Relaxed point defects in InGa3O3N2 (P63/mmc)

Each is one defect in a periodic cell, named by the atoms that it adds and removes. Nearby atoms may have rearranged, and its site needn't be the most stable one. Unless it was free, the lattice is the bulk crystal's, which may come from another functional.

N in place of one Ga atom (Ga41In14N29O42, charge +1, atomic moments summing to 0.8 μB), loosely relaxed in r2SCAN:
126
Lattice="-6.5707 -5.6904 0 -8.2133 2.8452 0 -1.6427 2.8452 -22.2127" pbc="T T T"
In -13.124 0.001 -22.202
In -11.5 2.844 -22.176
In -4.935 2.83 -22.196
In -8.221 2.856 -22.205
O -8.215 -0.953 -21.363
O -11.47 -0.954 -21.095
O -13.168 1.91 -21.094
O -9.853 1.867 -21.097
O -6.592 1.877 -21.092
O -3.259 1.913 -21.098
O -8.222 4.769 -21.107
Ga -11.415 -1.048 -19.17
Ga -14.752 -0.813 -19.185
Ga -13.171 1.854 -19.169
Ga -9.799 1.892 -19.172
Ga -6.701 1.885 -19.167
Ga -3.293 1.958 -19.171
N -8.21 -0.935 -18.896
N -11.498 2.847 -18.755
N -8.196 -2.391 -18.682
N -9.444 -0.255 -18.684
N -7.001 -0.23 -18.685
N -13.045 -0.017 -18.731
N -4.99 2.763 -18.729
N -8.262 2.951 -18.728
O -14.816 -0.903 -16.778
O -11.441 -0.938 -16.819
O -4.988 -0.897 -16.84
O -9.874 1.826 -16.83
O -6.599 1.845 -16.822
O -3.221 1.919 -16.823
Ga -13.126 0.015 -16.696
Ga -11.502 2.845 -16.708
Ga -4.93 2.824 -16.694
Ga -8.239 2.859 -16.692
Ga -8.206 -2.798 -16.562
Ga -9.823 -0.028 -16.548
Ga -6.617 -0.013 -16.549
O -8.216 -0.947 -16.333
N -13.14 0.005 -14.672
N -3.287 0 -14.679
N -8.214 2.838 -14.67
N -4.929 2.847 -14.674
N -8.219 -2.887 -14.552
N -6.53 0.02 -14.552
N -9.895 0.024 -14.548
Ga -8.212 -0.944 -14.15
Ga -14.776 -0.956 -14.136
Ga -11.512 -0.946 -14.121
Ga -4.906 -0.946 -14.118
Ga -9.865 1.917 -14.12
Ga -6.562 1.911 -14.122
Ga -3.295 1.884 -14.126
O -14.76 -0.957 -12.205
O -11.514 -0.964 -12.195
O -4.904 -0.961 -12.194
O -8.21 -0.944 -12.195
O -9.857 1.924 -12.195
O -6.57 1.918 -12.197
O -3.31 1.883 -12.199
In -8.212 -2.847 -11.123
In -13.138 -0.004 -11.073
In -9.854 0 -11.107
In -6.568 0 -11.103
In -3.285 0 -11.059
In -8.211 2.849 -11.076
In -4.928 2.841 -11.062
O -13.142 -1.897 -10.023
O -9.846 -1.899 -10.044
O -6.573 -1.9 -10.043
O -11.488 0.939 -10.034
O -8.213 0.948 -10.042
O -4.938 0.939 -10.03
O -1.639 0.963 -10.037
Ga -6.573 -1.9 -8.054
Ga -13.142 -1.899 -8.038
Ga -9.85 -1.898 -8.048
Ga -11.494 0.941 -8.037
Ga -8.214 0.942 -8.049
Ga -4.931 0.944 -8.021
Ga -1.641 0.947 -8.049
N -11.494 -2.839 -7.631
N -8.208 -2.848 -7.618
N -13.144 0.002 -7.623
N -9.85 -0.003 -7.628
N -6.576 -0.007 -7.625
N -3.277 -0.002 -7.634
N -8.213 2.844 -7.623
Ga -11.488 -2.847 -5.553
Ga -8.21 -2.847 -5.553
Ga -4.925 -2.846 -5.551
O -13.136 -1.9 -5.567
O -9.849 -1.894 -5.577
Ga -9.852 -0.002 -5.551
Ga -6.571 0.003 -5.553
Ga -3.287 -0.007 -5.554
O -11.493 0.942 -5.592
O -8.215 0.948 -5.575
O -4.925 0.947 -5.624
O -1.643 0.945 -5.555
Ga -8.212 2.842 -5.551
O -6.567 -1.896 -5.546
N -11.482 -2.857 -3.512
N -8.214 -2.845 -3.496
N -4.922 -2.848 -3.499
N -9.856 0.002 -3.494
N -6.567 0.017 -3.511
N -3.301 -0.011 -3.513
N -8.212 2.844 -3.497
Ga -8.229 -4.752 -3.069
Ga -13.128 -1.909 -3.065
Ga -6.57 -1.888 -3.072
Ga -9.854 -1.898 -3.045
Ga -3.288 -1.903 -3.039
Ga -8.215 0.948 -3.045
Ga -4.928 0.943 -3.034
O -8.286 -4.786 -1.123
O -13.068 -1.936 -1.122
O -9.849 -1.89 -1.062
O -3.284 -1.907 -1.058
O -6.57 -1.819 -1.123
O -8.224 0.947 -1.062
O -4.925 0.946 -1.056
In -6.57 -5.662 -0.063
In -8.189 -2.864 -0.056
In -4.955 -2.86 -0.049

N in place of one Ga atom (Ga41In14N29O42, charge -1, atomic moments summing to 0.8 μB), loosely relaxed in r2SCAN:
126
Lattice="-6.5707 -5.6904 0 -8.2133 2.8452 0 -1.6427 2.8452 -22.2127" pbc="T T T"
In -9.824 0.024 -22.203
In -8.176 -2.812 -21.773
O -3.418 1.818 -21.151
O -13.078 1.888 -21.155
O -6.524 1.936 -21.16
O -11.466 -0.951 -21.147
O -8.177 -0.74 -21.122
O -9.851 1.941 -21.136
O -8.021 4.661 -21.144
N -8.169 -2.819 -19.359
Ga -11.471 -0.928 -19.192
Ga -13.072 1.921 -19.199
Ga -9.822 1.909 -19.174
Ga -6.506 1.917 -19.204
Ga -3.229 1.925 -19.188
Ga -8.186 4.754 -19.136
Ga -8.157 -0.918 -19.025
N -6.449 0.044 -18.779
N -13.109 0.021 -18.715
N -9.877 0.025 -18.743
N -8.166 2.837 -18.728
N -11.451 2.893 -18.655
N -4.86 2.863 -18.672
O -8.119 -0.777 -16.924
Ga -9.795 -0.052 -16.68
Ga -13.168 -0.015 -16.694
Ga -6.515 0.021 -16.716
Ga -8.185 2.852 -16.704
Ga -4.868 2.863 -16.662
O -14.743 -0.986 -16.581
O -11.494 -0.939 -16.563
O -4.884 -0.947 -16.587
O -9.82 1.865 -16.604
O -6.517 1.913 -16.606
O -3.001 1.949 -16.61
Ga -11.423 2.821 -16.636
N -9.082 -2.636 -15.838
N -8.427 -2.895 -14.638
N -13.16 -0.019 -14.576
N -9.856 -0.027 -14.589
N -6.595 -0.042 -14.596
N -3.302 -0.025 -14.578
N -8.237 2.794 -14.592
N -4.945 2.785 -14.592
Ga -14.813 -0.991 -14.41
Ga -11.508 -0.978 -14.217
Ga -4.956 -0.985 -14.199
Ga -9.863 1.865 -14.178
Ga -6.604 1.868 -14.203
Ga -8.231 -0.913 -14.141
Ga -3.447 1.774 -13.98
O -14.88 -0.939 -12.282
O -11.512 -0.988 -12.206
O -8.233 -0.995 -12.199
O -4.941 -0.94 -12.194
O -9.9 1.874 -12.187
O -6.584 1.88 -12.197
O -3.328 1.865 -12.109
In -13.192 -0.026 -11.224
In -8.246 2.846 -11.184
In -8.219 -2.869 -11.072
In -9.883 -0.021 -11.13
In -6.594 -0.011 -11.125
In -4.977 2.842 -11.063
In -3.311 -0.045 -11.049
O -13.197 -1.886 -10.053
O -8.238 0.935 -10.052
O -9.871 -1.907 -10.029
O -6.573 -1.909 -10.041
O -11.541 0.896 -10.04
O -4.961 0.933 -10.014
O -1.655 0.921 -10.023
Ga -13.162 -1.901 -8.06
Ga -9.862 -1.901 -8.06
Ga -6.573 -1.902 -8.072
Ga -11.517 0.93 -8.076
Ga -8.225 0.941 -8.071
Ga -4.941 0.94 -8.051
Ga -1.647 0.933 -8.042
N -11.504 -2.846 -7.63
N -8.215 -2.844 -7.628
N -13.151 -0.002 -7.609
N -9.87 -0.003 -7.62
N -6.58 -0.006 -7.618
N -3.298 -0.017 -7.625
N -8.217 2.834 -7.624
Ga -8.211 -2.854 -5.552
Ga -4.933 -2.855 -5.55
Ga -11.505 -2.841 -5.551
O -13.143 -1.903 -5.604
O -9.855 -1.9 -5.564
O -6.574 -1.898 -5.552
Ga -9.848 0.001 -5.554
Ga -6.578 0.001 -5.552
Ga -3.278 -0.004 -5.551
O -8.215 0.948 -5.591
O -4.924 0.949 -5.566
O -1.639 0.943 -5.622
O -11.498 0.942 -5.533
Ga -8.21 2.84 -5.541
N -8.206 -2.864 -3.505
N -4.932 -2.862 -3.506
N -11.506 -2.833 -3.501
N -9.832 0.004 -3.497
N -6.571 0.013 -3.508
N -3.26 0.005 -3.505
N -8.208 2.849 -3.51
Ga -9.846 -1.902 -3.062
Ga -6.569 -1.894 -3.055
Ga -3.285 -1.909 -3.072
Ga -4.917 0.947 -3.063
Ga -8.19 -4.752 -2.974
Ga -13.155 -1.905 -2.972
Ga -8.204 0.966 -2.983
O -9.818 -1.9 -1.111
O -6.555 -1.858 -1.118
O -3.289 -1.911 -1.13
O -4.881 0.951 -1.135
O -8.141 -4.746 -1.031
O -13.154 -1.907 -1.027
O -8.188 1.011 -1.039
In -9.831 0.008 -0.06
In -3.26 0.013 -0.062
In -11.458 -2.842 -0.036
In -4.895 -2.826 0.002
In -6.543 0.009 -0.03

N in place of one In atom (Ga42In13N29O42, charge -2), loosely relaxed in r2SCAN:
126
Lattice="-6.5707 -5.6904 0 -8.2133 2.8452 0 -1.6427 2.8452 -22.2127" pbc="T T T"
In -13.187 0.015 -22.193
In -6.598 -0.019 -22.188
In -11.526 2.911 -22.187
In -9.827 0.075 -22.078
In -4.943 2.838 -22.114
O -11.455 -0.927 -21.108
O -8.224 -0.709 -21.056
O -13.125 1.892 -21.076
O -6.635 1.906 -21.118
O -9.886 1.98 -21.067
O -3.581 1.753 -20.995
O -7.976 4.634 -21.041
Ga -8.216 -0.937 -19.198
Ga -13.137 1.918 -19.159
Ga -6.593 1.91 -19.186
Ga -3.306 1.902 -19.176
Ga -8.212 4.752 -19.202
Ga -11.512 -0.933 -19.145
Ga -9.864 1.92 -19.135
N -8.223 -2.839 -18.691
N -13.149 0.02 -18.655
N -9.867 0.011 -18.666
N -6.573 0.012 -18.666
N -4.957 2.863 -18.658
N -11.503 2.85 -18.628
N -8.225 2.852 -18.648
Ga -8.224 -2.836 -16.674
Ga -6.583 0.006 -16.656
O -14.796 -0.937 -16.566
O -11.508 -0.938 -16.582
O -8.226 -0.941 -16.578
O -4.943 -0.938 -16.559
Ga -13.151 0.011 -16.647
Ga -9.867 0.007 -16.649
O -9.863 1.902 -16.56
O -6.583 1.9 -16.565
O -3.299 1.913 -16.571
Ga -11.51 2.854 -16.632
Ga -8.221 2.856 -16.646
Ga -4.946 2.856 -16.649
N -8.221 -2.837 -14.566
N -13.145 0.004 -14.564
N -9.866 0.003 -14.563
N -6.581 0.004 -14.562
N -3.294 0.008 -14.558
N -8.22 2.852 -14.559
N -4.938 2.854 -14.564
Ga -14.79 -0.937 -14.162
Ga -8.221 -0.941 -14.158
Ga -4.937 -0.941 -14.158
Ga -9.861 1.903 -14.16
Ga -6.576 1.902 -14.159
Ga -3.291 1.911 -14.161
Ga -11.504 -0.941 -14.147
O -4.935 -0.952 -12.173
O -14.784 -0.945 -12.174
O -11.502 -0.947 -12.166
O -8.219 -0.942 -12.172
O -9.858 1.895 -12.175
O -6.568 1.897 -12.171
O -3.291 1.9 -12.175
In -8.216 -2.843 -11.121
In -13.145 -0.001 -11.097
In -9.859 0.001 -11.098
In -6.573 0 -11.103
In -3.29 -0.002 -11.122
In -8.212 2.844 -11.119
In -4.93 2.844 -11.097
O -13.147 -1.901 -10.024
O -9.853 -1.902 -10.028
O -6.579 -1.9 -10.029
O -4.924 0.942 -10.029
O -1.643 0.945 -10.04
O -11.501 0.953 -10.027
O -8.215 0.952 -10.027
Ga -9.855 -1.909 -8.053
Ga -6.572 -1.904 -8.055
Ga -11.497 0.94 -8.052
Ga -8.216 0.931 -8.054
Ga -4.927 0.941 -8.055
Ga -1.642 0.941 -8.09
Ga -13.133 -1.899 -8.043
N -11.491 -2.856 -7.639
N -8.209 -2.864 -7.632
N -13.143 0.004 -7.64
N -9.857 -0.011 -7.639
N -6.567 -0.005 -7.639
N -3.272 0.001 -7.631
N -8.219 2.842 -7.633
O -13.111 -1.893 -5.665
Ga -8.212 -2.845 -5.564
O -9.843 -1.906 -5.625
O -6.581 -1.902 -5.621
Ga -3.294 -0.016 -5.573
O -11.497 0.939 -5.632
O -8.216 0.918 -5.634
O -4.929 0.936 -5.622
Ga -8.18 2.827 -5.6
Ga -11.485 -2.853 -5.544
Ga -4.931 -2.849 -5.548
Ga -9.86 -0.014 -5.544
Ga -6.571 -0.009 -5.548
O -1.643 0.943 -5.521
N -8.156 2.818 -3.611
N -11.478 -2.862 -3.539
N -8.214 -2.848 -3.505
N -4.947 -2.845 -3.549
N -9.873 -0.017 -3.527
N -6.565 -0.006 -3.526
N -3.292 -0.026 -3.534
Ga -8.178 -4.785 -3.239
Ga -13.131 -1.909 -2.993
Ga -9.859 -1.909 -2.983
Ga -6.576 -1.901 -3.017
Ga -3.307 -1.921 -3.008
Ga -8.219 0.941 -3.035
Ga -4.92 0.937 -3.032
O -12.745 -1.654 -1.2
O -1.423 0.59 -1.201
O -8.294 0.82 -1.154
O -6.602 -1.868 -1.088
O -3.316 -1.843 -1.094
O -4.895 0.948 -1.102
O -9.783 -1.945 -1.046
N -0.293 0.088 -0.809
In -6.63 0.101 -0.003

N in place of one In atom (Ga42In13N29O42, charge -4), loosely relaxed in r2SCAN:
126
Lattice="-6.5707 -5.6904 0 -8.2133 2.8452 0 -1.6427 2.8452 -22.2127" pbc="T T T"
In -6.618 -0.079 -22.204
In -9.853 0 -22.167
In -4.969 2.838 -22.171
In -11.498 2.992 -22.16
In -8.327 2.887 -22.122
O -11.544 -0.908 -21.051
O -13.168 1.899 -21.063
O -6.599 1.856 -21.071
O -8.239 -0.741 -21.027
O -9.888 1.909 -21.012
O -3.5 1.856 -21.005
O -8.006 4.663 -21.011
Ga -11.526 -0.933 -19.159
Ga -8.215 -0.941 -19.195
Ga -13.145 1.906 -19.178
Ga -6.578 1.891 -19.179
Ga -3.301 1.907 -19.171
Ga -8.201 4.752 -19.195
Ga -9.858 1.893 -19.117
N -8.216 -2.844 -18.649
N -13.147 0.022 -18.599
N -9.872 -0.012 -18.614
N -6.568 -0.001 -18.614
N -11.505 2.843 -18.615
N -8.215 2.84 -18.615
N -4.952 2.859 -18.62
Ga -8.213 -2.849 -16.651
Ga -13.14 0.003 -16.62
Ga -9.853 -0.011 -16.622
Ga -6.57 -0.002 -16.628
Ga -11.497 2.844 -16.623
Ga -8.21 2.845 -16.625
Ga -4.93 2.844 -16.628
O -14.785 -0.95 -16.518
O -11.499 -0.953 -16.505
O -8.209 -0.955 -16.522
O -4.926 -0.944 -16.498
O -9.853 1.89 -16.534
O -6.57 1.893 -16.511
O -3.286 1.897 -16.539
N -8.207 -2.853 -14.549
N -13.132 -0.009 -14.535
N -9.845 -0.007 -14.539
N -6.563 -0.007 -14.535
N -3.269 -0.005 -14.54
N -8.205 2.838 -14.538
N -4.914 2.834 -14.539
Ga -14.777 -0.952 -14.145
Ga -11.486 -0.957 -14.141
Ga -8.2 -0.956 -14.141
Ga -4.915 -0.952 -14.145
Ga -9.841 1.889 -14.134
Ga -6.558 1.891 -14.143
Ga -3.269 1.892 -14.135
O -14.755 -0.965 -12.167
O -11.465 -0.968 -12.163
O -8.182 -0.967 -12.165
O -4.894 -0.966 -12.167
O -9.825 1.877 -12.164
O -6.534 1.88 -12.167
O -3.25 1.878 -12.164
In -8.176 -2.864 -11.085
In -13.105 -0.02 -11.087
In -9.818 -0.023 -11.08
In -6.532 -0.019 -11.088
In -3.249 -0.022 -11.086
In -8.176 2.824 -11.097
In -4.89 2.824 -11.083
O -13.107 -1.922 -10.038
O -9.815 -1.925 -10.034
O -6.531 -1.916 -10.038
O -11.458 0.926 -10.037
O -8.171 0.931 -10.041
O -4.883 0.925 -10.035
O -1.6 0.923 -10.035
Ga -13.089 -1.932 -8.035
Ga -9.798 -1.932 -8.022
Ga -6.506 -1.919 -8.03
Ga -11.433 0.899 -8.031
Ga -8.155 0.908 -8.037
Ga -4.871 0.92 -8.025
Ga -1.581 0.911 -8.041
N -11.444 -2.871 -7.667
N -8.145 -2.882 -7.667
N -13.082 -0.036 -7.681
N -9.785 -0.037 -7.675
N -6.51 -0.02 -7.672
N -3.22 -0.039 -7.666
N -8.157 2.805 -7.655
O -13.09 -1.926 -5.697
O -9.789 -1.942 -5.722
O -6.477 -1.9 -5.732
O -11.423 0.868 -5.725
O -8.153 0.897 -5.677
O -4.852 0.924 -5.716
O -1.573 0.914 -5.673
Ga -8.126 -2.864 -5.57
Ga -4.866 -2.88 -5.552
Ga -3.22 -0.061 -5.579
Ga -11.436 -2.872 -5.533
Ga -9.785 -0.062 -5.507
Ga -6.489 -0.014 -5.517
Ga -8.15 2.797 -5.546
N -11.46 -2.858 -3.576
N -4.872 -2.872 -3.565
N -8.073 -2.846 -3.622
N -3.202 -0.12 -3.633
N -8.128 2.785 -3.555
N -9.785 -0.079 -3.527
N -6.468 -0.007 -3.542
Ga -8.125 -4.796 -3.088
Ga -3.215 -1.969 -3.019
Ga -13.078 -1.928 -3.016
Ga -6.492 -1.898 -3.015
Ga -8.142 0.887 -2.957
Ga -9.761 -2.029 -2.892
Ga -4.76 0.932 -2.935
O -9.831 -3.807 -1.886
N -8.667 -4.493 -1.27
O -12.951 -1.818 -1.165
O -6.569 -1.906 -1.095
O -3.345 -1.891 -1.105
O -8.228 0.826 -1.11
O -9.844 -1.651 -0.965
O -5.131 0.782 -1.033
In -11.518 -2.874 -0.061

N in place of one In atom (Ga42In13N29O42, charge -1, atomic moments summing to 0.8 μB), loosely relaxed in r2SCAN:
126
Lattice="-6.5707 -5.6904 0 -8.2133 2.8452 0 -1.6427 2.8452 -22.2127" pbc="T T T"
In -6.634 -0.052 -22.202
In -13.19 0.017 -22.209
In -11.55 2.907 -22.177
In -8.277 2.948 -22.21
In -9.849 0.118 -22.044
In -5.027 2.794 -22.047
O -11.458 -0.954 -21.14
O -8.267 -0.8 -21.101
O -13.151 1.895 -21.092
O -6.686 1.861 -21.097
O -9.899 2.01 -21.069
O -8.003 4.65 -21.06
O -3.535 1.797 -21.024
Ga -8.231 -0.949 -19.215
Ga -13.152 1.914 -19.16
Ga -6.612 1.896 -19.156
Ga -3.312 1.903 -19.175
Ga -8.22 4.751 -19.208
Ga -11.519 -0.936 -19.141
Ga -9.877 1.928 -19.115
N -8.23 -2.844 -18.696
N -13.156 0.017 -18.675
N -9.874 0.011 -18.695
N -6.592 -0.005 -18.679
N -8.236 2.857 -18.653
N -4.968 2.856 -18.683
N -11.521 2.853 -18.646
Ga -8.23 -2.839 -16.675
Ga -13.155 0.006 -16.653
Ga -9.872 0.005 -16.653
Ga -6.594 -0.002 -16.656
Ga -4.95 2.851 -16.653
O -14.799 -0.936 -16.574
O -11.51 -0.943 -16.621
O -8.237 -0.944 -16.591
O -4.951 -0.944 -16.586
O -9.874 1.898 -16.595
O -6.587 1.895 -16.598
O -3.306 1.911 -16.591
Ga -11.522 2.854 -16.638
Ga -8.228 2.856 -16.643
N -8.225 -2.84 -14.575
N -13.145 0.001 -14.575
N -9.873 0.001 -14.573
N -6.585 0.002 -14.573
N -3.299 0.007 -14.57
N -8.226 2.845 -14.571
N -4.944 2.852 -14.576
Ga -14.792 -0.94 -14.17
Ga -8.226 -0.943 -14.163
Ga -4.94 -0.945 -14.163
Ga -9.868 1.9 -14.161
Ga -6.58 1.899 -14.16
Ga -3.295 1.91 -14.165
Ga -11.508 -0.944 -14.147
O -4.933 -0.951 -12.179
O -14.781 -0.945 -12.181
O -11.5 -0.949 -12.169
O -8.218 -0.94 -12.177
O -9.858 1.894 -12.18
O -6.566 1.897 -12.177
O -3.291 1.9 -12.18
In -11.497 -2.845 -11.1
In -8.213 -2.842 -11.13
In -13.142 0 -11.103
In -9.857 0.001 -11.103
In -6.571 0 -11.111
In -3.288 -0.002 -11.127
In -8.209 2.845 -11.128
O -13.143 -1.9 -10.022
O -9.847 -1.9 -10.027
O -6.575 -1.898 -10.03
O -4.922 0.942 -10.028
O -1.638 0.946 -10.047
O -11.497 0.954 -10.026
O -8.21 0.955 -10.028
Ga -13.124 -1.896 -8.053
Ga -9.844 -1.903 -8.061
Ga -6.561 -1.899 -8.064
Ga -11.486 0.945 -8.058
Ga -8.206 0.938 -8.067
Ga -4.919 0.946 -8.063
Ga -1.63 0.944 -8.108
N -11.481 -2.85 -7.627
N -8.198 -2.863 -7.629
N -13.132 0.007 -7.627
N -9.843 -0.004 -7.629
N -6.56 0.001 -7.626
N -3.259 0.008 -7.627
N -8.208 2.846 -7.623
Ga -11.465 -2.852 -5.552
Ga -8.196 -2.833 -5.582
Ga -4.916 -2.836 -5.554
O -13.097 -1.888 -5.621
O -9.826 -1.898 -5.605
O -6.569 -1.893 -5.597
Ga -9.849 -0.006 -5.55
Ga -6.558 -0.004 -5.552
Ga -3.282 -0.013 -5.585
O -11.481 0.948 -5.612
O -8.204 0.933 -5.579
O -4.915 0.936 -5.595
Ga -8.156 2.833 -5.595
O -1.619 0.946 -5.487
N -8.139 2.836 -3.562
N -11.453 -2.859 -3.533
N -8.194 -2.846 -3.491
N -4.926 -2.824 -3.541
N -9.86 -0.01 -3.511
N -6.551 0.003 -3.506
N -3.265 -0.014 -3.518
Ga -8.163 -4.769 -3.315
Ga -8.208 0.944 -3.06
Ga -13.085 -1.882 -3.034
Ga -9.839 -1.905 -2.991
Ga -6.56 -1.891 -3.014
Ga -3.29 -1.907 -3.003
Ga -4.902 0.942 -3.031
O -12.839 -1.717 -1.201
O -6.631 -1.85 -1.077
O -3.337 -1.85 -1.077
O -1.357 0.49 -1.088
O -8.314 0.947 -1.137
O -4.876 0.932 -1.09
O -9.79 -1.912 -1.043
N -0.308 0.002 -0.635

N in place of one In atom (Ga42In13N29O42, charge -3, atomic moments summing to 0.8 μB), loosely relaxed in r2SCAN:
126
Lattice="-6.5707 -5.6904 0 -8.2133 2.8452 0 -1.6427 2.8452 -22.2127" pbc="T T T"
In -8.314 2.903 -22.16
In -11.501 2.975 -22.19
In -9.846 0.028 -22.092
In -4.982 2.822 -22.098
O -11.522 -0.92 -21.069
O -13.153 1.903 -21.077
O -6.629 1.857 -21.079
O -8.23 -0.758 -21.029
O -3.491 1.837 -21.013
O -9.894 1.932 -21.024
O -7.991 4.647 -21.018
Ga -8.211 -0.947 -19.189
Ga -13.14 1.909 -19.177
Ga -6.588 1.89 -19.171
Ga -3.297 1.902 -19.173
Ga -8.202 4.748 -19.196
Ga -11.521 -0.935 -19.146
Ga -9.86 1.9 -19.114
N -8.214 -2.849 -18.656
N -13.146 0.021 -18.616
N -9.868 -0.009 -18.631
N -6.567 -0.003 -18.626
N -11.505 2.844 -18.62
N -8.218 2.842 -18.62
N -4.953 2.855 -18.64
Ga -8.212 -2.85 -16.656
Ga -13.139 0.003 -16.626
Ga -9.853 -0.01 -16.628
Ga -6.569 -0.002 -16.633
O -9.855 1.889 -16.551
Ga -11.499 2.844 -16.624
Ga -8.211 2.846 -16.626
Ga -4.931 2.843 -16.635
O -11.498 -0.953 -16.538
O -8.21 -0.954 -16.539
O -14.782 -0.948 -16.527
O -4.927 -0.946 -16.514
O -6.569 1.893 -16.534
O -3.288 1.899 -16.55
N -8.206 -2.851 -14.555
N -13.13 -0.008 -14.543
N -9.848 -0.008 -14.547
N -6.564 -0.006 -14.543
N -3.27 -0.004 -14.545
N -8.206 2.836 -14.545
N -4.918 2.837 -14.547
Ga -14.775 -0.951 -14.152
Ga -11.487 -0.956 -14.139
Ga -8.202 -0.955 -14.146
Ga -4.916 -0.952 -14.15
Ga -9.843 1.889 -14.138
Ga -6.558 1.892 -14.145
Ga -3.271 1.895 -14.142
O -14.756 -0.964 -12.171
O -11.468 -0.965 -12.162
O -8.186 -0.963 -12.167
O -4.898 -0.965 -12.169
O -9.827 1.877 -12.167
O -6.537 1.881 -12.168
O -3.254 1.88 -12.167
In -8.179 -2.862 -11.094
In -13.109 -0.018 -11.088
In -9.822 -0.02 -11.08
In -6.537 -0.019 -11.09
In -3.253 -0.02 -11.093
In -8.178 2.826 -11.101
In -4.893 2.826 -11.084
O -13.109 -1.92 -10.035
O -9.816 -1.922 -10.031
O -6.537 -1.917 -10.034
O -11.463 0.931 -10.032
O -8.175 0.933 -10.035
O -4.887 0.926 -10.032
O -1.603 0.925 -10.034
Ga -1.585 0.915 -8.057
Ga -13.086 -1.928 -8.044
Ga -9.806 -1.93 -8.035
Ga -6.515 -1.923 -8.037
Ga -11.443 0.91 -8.037
Ga -8.162 0.91 -8.043
Ga -4.878 0.923 -8.038
N -11.447 -2.873 -7.656
N -8.156 -2.883 -7.652
N -13.088 -0.032 -7.664
N -9.798 -0.033 -7.662
N -6.515 -0.024 -7.659
N -3.224 -0.027 -7.651
N -8.159 2.814 -7.645
O -13.069 -1.923 -5.662
O -9.798 -1.932 -5.685
O -6.496 -1.914 -5.698
O -11.438 0.894 -5.691
O -8.159 0.897 -5.669
O -4.871 0.925 -5.675
Ga -8.143 -2.864 -5.571
Ga -4.871 -2.876 -5.551
Ga -3.232 -0.044 -5.578
O -1.57 0.912 -5.608
Ga -8.133 2.796 -5.57
Ga -11.432 -2.875 -5.529
Ga -9.798 -0.045 -5.531
Ga -6.507 -0.025 -5.536
N -4.884 -2.868 -3.553
N -8.123 -2.85 -3.596
N -3.223 -0.072 -3.603
N -8.099 2.78 -3.573
N -11.423 -2.88 -3.533
N -9.809 -0.044 -3.537
N -6.497 -0.028 -3.546
Ga -8.094 -4.808 -3.166
Ga -13.063 -1.928 -3.012
Ga -6.519 -1.917 -3.013
Ga -3.239 -1.939 -3.022
Ga -8.153 0.896 -2.975
Ga -4.834 0.904 -2.987
Ga -9.775 -1.956 -2.945
O -9.63 -3.913 -1.631
N -8.498 -4.59 -1.26
O -12.944 -1.809 -1.164
O -6.601 -1.923 -1.088
O -3.341 -1.852 -1.098
O -8.23 0.804 -1.129
O -5.077 0.816 -1.066
O -9.842 -1.704 -1.01
In -11.536 -2.855 -0.034
In -4.979 -2.924 0.002
